Relaxed structures from a DFT study of the aqueous cleavage of the Ge-Ge bond of GeH2F-GeH3 (a cluster model of germanium) by HF; 3 further explicit waters

They can include metastable forms and fragments. Learned potentials proposed many of the starting structures.

The reactants' complex (2 F, 2 Ge, 12 H and 3 O atoms, singlet), relaxed in B3LYP-D4 in a continuum of water:
19
pbc="F F F"
F -0.446 2.55 0.962
Ge -1.334 2.577 -0.645
Ge -0.542 0.627 -1.874
F -1.054 -1.486 2.003
O 2.276 -0.957 0.263
O 0.592 0.255 1.983
O 0.472 -3.05 0.289
H -0.926 3.953 -1.198
H -2.802 2.557 -0.189
H 0.984 0.72 -2.038
H -0.923 -0.651 -1.112
H -1.216 0.638 -3.257
H -0.368 -0.704 2.005
H 1.689 -1.746 0.163
H 2.258 -0.521 -0.604
H 0.235 1.089 1.607
H 1.27 -0.081 1.334
H 0.012 -3.173 -0.555
H -0.178 -2.595 0.864

The products' complex (2 F, 2 Ge, 12 H and 3 O atoms, singlet), relaxed in B3LYP-D4 in a continuum of water:
19
pbc="F F F"
F -3.489 0.051 -1.555
Ge -2.12 -0.796 -0.655
Ge 0.439 1.744 2.232
F -1.117 0.701 -0.701
O 1.84 -1.66 -1.021
O 1.403 0.92 -1.823
O -0.402 -1.693 0.408
H -2.834 -0.969 0.675
H -1.746 -1.783 -1.749
H -0.113 0.362 2.628
H 1.116 2.381 3.46
H -0.717 2.641 1.761
H 1.921 1.518 -1.263
H 1.471 1.583 1.104
H 1.779 -0.742 -1.39
H 1.802 -2.249 -1.79
H 0.503 0.942 -1.438
H 0.45 -1.715 -0.122
H -0.187 -1.237 1.239

An intermediate (2 F, 2 Ge, 12 H and 3 O atoms, singlet), relaxed in B3LYP-D4 in a continuum of water:
19
pbc="F F F"
F -2.623 0.105 -0.408
Ge -1.277 0.592 0.825
Ge 0.204 1.76 -0.715
F 1.977 -1.146 1.423
O 0.532 0.923 2.553
O 1.322 -1.677 -0.849
O -1.264 -1.958 -1.592
H -2.132 1.421 1.792
H -0.974 -0.832 1.299
H 1.679 1.541 -0.339
H -0.048 1.239 -2.142
H -0.109 3.268 -0.666
H 1.664 -1.35 0.475
H 1.174 0.256 2.231
H 0.995 1.773 2.484
H 0.353 -1.735 -1.081
H 1.696 -1.019 -1.455
H -1.851 -1.237 -1.276
H -1.319 -1.923 -2.559

An intermediate (2 F, 2 Ge, 12 H and 3 O atoms, singlet), relaxed in B3LYP-D4 in a continuum of water:
19
pbc="F F F"
F -0.463 -1.924 1.703
Ge -0.33 -1.708 -0.308
Ge -2.036 0.026 -0.2
F -0.036 -1.372 -2.272
O 0.94 1.036 -2
O 0.753 0.279 2.368
O 1.662 1.487 0.368
H -0.755 -3.164 -0.552
H 1.17 -1.455 -0.107
H -2.578 0.363 -1.605
H -1.478 1.319 0.425
H -3.212 -0.456 0.675
H 0.112 0.853 2.816
H 0.241 1.658 -2.255
H 1.308 1.239 -0.593
H 2.623 1.334 0.379
H 0.269 -0.576 2.186
H 0.574 0.128 -2.19
H 1.234 0.934 1.162
